Relaxed structures from a DFT study of one In atom on free-standing monolayer 1T-ZrS2 with two S vacancies, one in each face and as close as they can be

They can include metastable forms and reference structures, such as a clean host or a free molecule. Learned potentials proposed many of the starting structures, and made any amorphous part.

A slab (InS30Zr16, net moment 1 μB), relaxed in r2SCAN+rVV10:
47
Lattice="14.7135 0 0 -7.3568 12.7423 0 0 0 17" pbc="T T F"
S 0.901 2.581 6.424
S 11.893 2.649 6.427
S 4.727 2.732 6.407
S -0.94 5.824 6.397
S 2.829 5.847 6.44
S -2.786 9.021 6.397
S 0.944 9.043 6.44
S 8.239 8.979 6.426
S -4.673 12.235 6.423
S -0.881 12.272 6.44
S 8.31 2.678 6.54
S 10.076 5.82 6.461
S 6.472 5.861 6.54
S 4.619 9.127 6.594
S 2.855 12.183 6.594
Zr 2.956 1.709 7.672
Zr -1.008 1.853 7.827
Zr 0.943 4.823 7.824
Zr -0.933 7.959 7.82
Zr -6.259 10.947 7.826
Zr -2.711 11.151 7.824
Zr -2.801 4.853 7.901
Zr -4.557 7.895 7.9
Zr 2.707 7.899 7.895
Zr 0.835 11.141 7.895
Zr 6.51 1.616 8.001
Zr 10.091 1.619 7.993
Zr 4.652 4.834 8.001
Zr 8.29 4.789 8.034
Zr 6.445 7.933 7.993
Zr 4.342 11.004 8.223
S 4.504 0.541 9.285
S 12.123 0.539 9.335
S 2.718 3.634 9.285
S -0.875 3.711 9.348
S 0.878 6.871 9.324
S -4.583 10.133 9.347
S -0.97 10.071 9.324
S 6.526 10.232 9.335
S 8.267 0.494 9.424
S 6.433 3.717 9.449
S 10.167 3.727 9.437
S -2.729 6.922 9.363
S 4.559 6.916 9.424
S 8.309 6.945 9.437
S 2.611 10.005 9.52
In 7.335 12.731 10.603

A slab (InS30Zr16, net moment 1 μB), relaxed in r2SCAN+rVV10:
47
Lattice="14.7135 0 0 -7.3568 12.7423 0 0 0 17" pbc="T T F"
S 0.799 2.611 6.42
S 4.767 2.755 6.361
S -4.699 12.133 6.42
S -0.99 5.819 6.491
S 2.793 5.837 6.493
S -2.815 8.981 6.491
S 0.91 9.023 6.523
S -0.908 12.247 6.493
S 11.923 2.631 6.574
S 8.323 2.674 6.614
S 10.069 5.817 6.583
S 6.475 5.876 6.614
S 8.237 9.015 6.574
S 4.6 9.098 6.664
S 2.82 12.182 6.664
Zr 2.893 1.674 7.458
Zr 0.907 4.82 7.874
Zr -0.952 7.949 7.928
Zr -2.733 11.123 7.875
Zr 6.475 1.621 8.008
Zr -0.996 1.815 7.991
Zr 4.638 4.803 8.008
Zr 11.897 4.836 8.03
Zr 2.691 7.886 7.961
Zr 10.133 7.89 8.03
Zr -6.286 10.977 7.991
Zr 0.815 11.135 7.961
Zr 10.081 1.598 8.098
Zr 8.277 4.782 8.123
Zr 6.421 7.936 8.098
Zr 4.327 10.996 8.282
S 4.402 0.576 9.265
S 2.697 3.53 9.264
S 12.113 0.501 9.404
S 0.871 6.846 9.401
S -0.996 10.078 9.4
S 6.488 10.245 9.404
S 8.22 0.494 9.478
S -0.853 3.716 9.461
S 6.376 3.685 9.488
S 10.134 3.712 9.545
S -2.74 6.916 9.484
S 4.535 6.877 9.478
S 8.279 6.925 9.545
S -4.569 10.151 9.461
S 2.588 9.992 9.58
In 1.862 1.078 10.639

A slab (InS30Zr16, net moment 1 μB), relaxed in r2SCAN+rVV10:
47
Lattice="14.7135 0 0 -7.3568 12.7423 0 0 0 17" pbc="T T F"
S 0.916 2.591 6.414
S 4.731 2.734 6.395
S 11.887 2.67 6.402
S -0.933 5.834 6.403
S 2.818 5.845 6.418
S 10.07 5.816 6.429
S -2.773 9.022 6.403
S 0.934 9.036 6.434
S 8.254 8.963 6.402
S -4.657 12.244 6.415
S -0.888 12.264 6.418
S 8.302 2.679 6.535
S 6.469 5.854 6.535
S 4.608 9.11 6.587
S 2.835 12.182 6.587
Zr 2.955 1.708 7.654
Zr -1.006 1.885 7.8
Zr 0.943 4.822 7.827
Zr -0.935 7.958 7.829
Zr -6.229 10.931 7.801
Zr -2.711 11.152 7.827
Zr -2.804 4.865 7.889
Zr -4.548 7.886 7.889
Zr 2.699 7.895 7.894
Zr 0.829 11.137 7.894
Zr 6.512 1.61 7.995
Zr 10.104 1.618 7.955
Zr 4.648 4.838 7.995
Zr 8.302 4.796 8.024
Zr 6.451 7.945 7.956
Zr 4.322 10.992 8.202
S 12.142 0.533 9.275
S 4.518 0.551 9.27
S 2.734 3.64 9.269
S 0.879 6.873 9.316
S -0.967 10.07 9.316
S 6.53 10.253 9.275
S 8.283 0.51 9.412
S -0.873 3.711 9.355
S 6.446 3.724 9.446
S 10.167 3.722 9.411
S -2.716 6.929 9.366
S 4.58 6.922 9.412
S 8.305 6.947 9.411
S -4.582 10.134 9.356
S 2.616 10.008 9.536
In 7.341 12.736 10.605

A slab (InS30Zr16, net moment 1 μB), relaxed in r2SCAN+rVV10:
47
Lattice="14.7135 0 0 -7.3568 12.7423 0 0 0 17" pbc="T T F"
Zr -4.969 10.236 6.7
S -4.312 12.584 6.701
S 8.011 8.585 6.953
S -2.853 9.026 7.04
S 4.798 2.852 7.118
S -0.743 12.357 7.056
S 0.819 2.597 7.244
S 10.053 5.728 7.209
S -0.99 5.812 7.202
S 2.752 5.847 7.246
S 0.905 9.062 7.175
S 11.91 2.634 7.26
S 8.328 2.694 7.316
S 6.393 5.791 7.359
S 4.533 9.125 7.377
S 2.87 12.18 7.379
Zr 3.019 1.781 8.276
Zr -2.645 11.342 8.376
Zr -1.037 8.038 8.541
Zr 0.887 4.85 8.624
Zr 9.983 7.853 8.601
Zr 0.836 11.181 8.638
Zr 6.532 1.608 8.726
Zr -1.04 1.875 8.733
Zr 11.86 4.883 8.731
Zr 2.645 7.928 8.661
Zr 10.104 1.57 8.776
Zr 8.244 4.76 8.841
Zr 4.611 4.858 8.841
Zr 6.39 7.956 8.77
In 7.84 11.87 8.882
Zr 4.338 10.969 9.069
S -4.851 10.359 9.301
S 4.468 0.584 9.948
S 2.694 3.614 10.018
S -1.019 10.142 9.977
S 12.1 0.512 10.143
S 0.796 6.924 10.078
S -2.789 6.967 10.076
S 8.252 0.512 10.212
S 6.415 3.703 10.233
S 10.132 3.718 10.218
S -0.922 3.776 10.19
S 4.498 6.933 10.22
S 8.261 6.935 10.221
S 6.426 10.107 10.16
S 2.537 10.006 10.3

A slab (InS30Zr16, net moment 1 μB), relaxed in r2SCAN+rVV10:
47
Lattice="14.7135 0 0 -7.3568 12.7423 0 0 0 17" pbc="T T F"
In 5.541 11.699 6.363
S 4.79 2.761 7.391
S 11.953 2.601 7.5
S -0.888 5.832 7.453
S 10.106 5.831 7.487
S 2.832 5.878 7.517
S 8.232 9.044 7.496
S -2.746 9.051 7.451
S 0.996 9.066 7.498
S -0.845 12.25 7.516
S 0.895 2.502 7.616
S 8.368 2.678 7.589
S 6.506 5.902 7.588
S -4.737 12.261 7.613
S 4.665 9.216 7.725
S 2.962 12.17 7.726
Zr 3.069 1.768 8.717
Zr 0.956 4.808 8.912
Zr -2.759 4.876 8.946
Zr -4.51 7.91 8.945
Zr -0.911 7.965 8.864
Zr -2.711 11.16 8.909
Zr 6.565 1.621 9.026
Zr 13.647 1.795 9.005
Zr 8.335 4.809 9.043
Zr 4.689 4.869 9.026
Zr 2.747 7.949 8.988
Zr 8.381 10.915 9
Zr 0.904 11.14 8.988
Zr 10.114 1.633 9.095
Zr 6.474 7.937 9.091
Zr 4.484 11.08 9.53
S 4.58 0.574 10.325
S 2.791 3.673 10.326
S -0.87 3.758 10.42
S -2.683 6.943 10.422
S 0.909 6.888 10.37
S -4.534 10.105 10.417
S -0.933 10.08 10.369
S 8.309 0.519 10.51
S 6.487 3.741 10.465
S 10.193 3.775 10.473
S 4.609 6.931 10.51
S 8.368 6.935 10.471
S 12.075 0.616 10.559
S 2.615 10.001 10.637
S 6.576 10.144 10.556
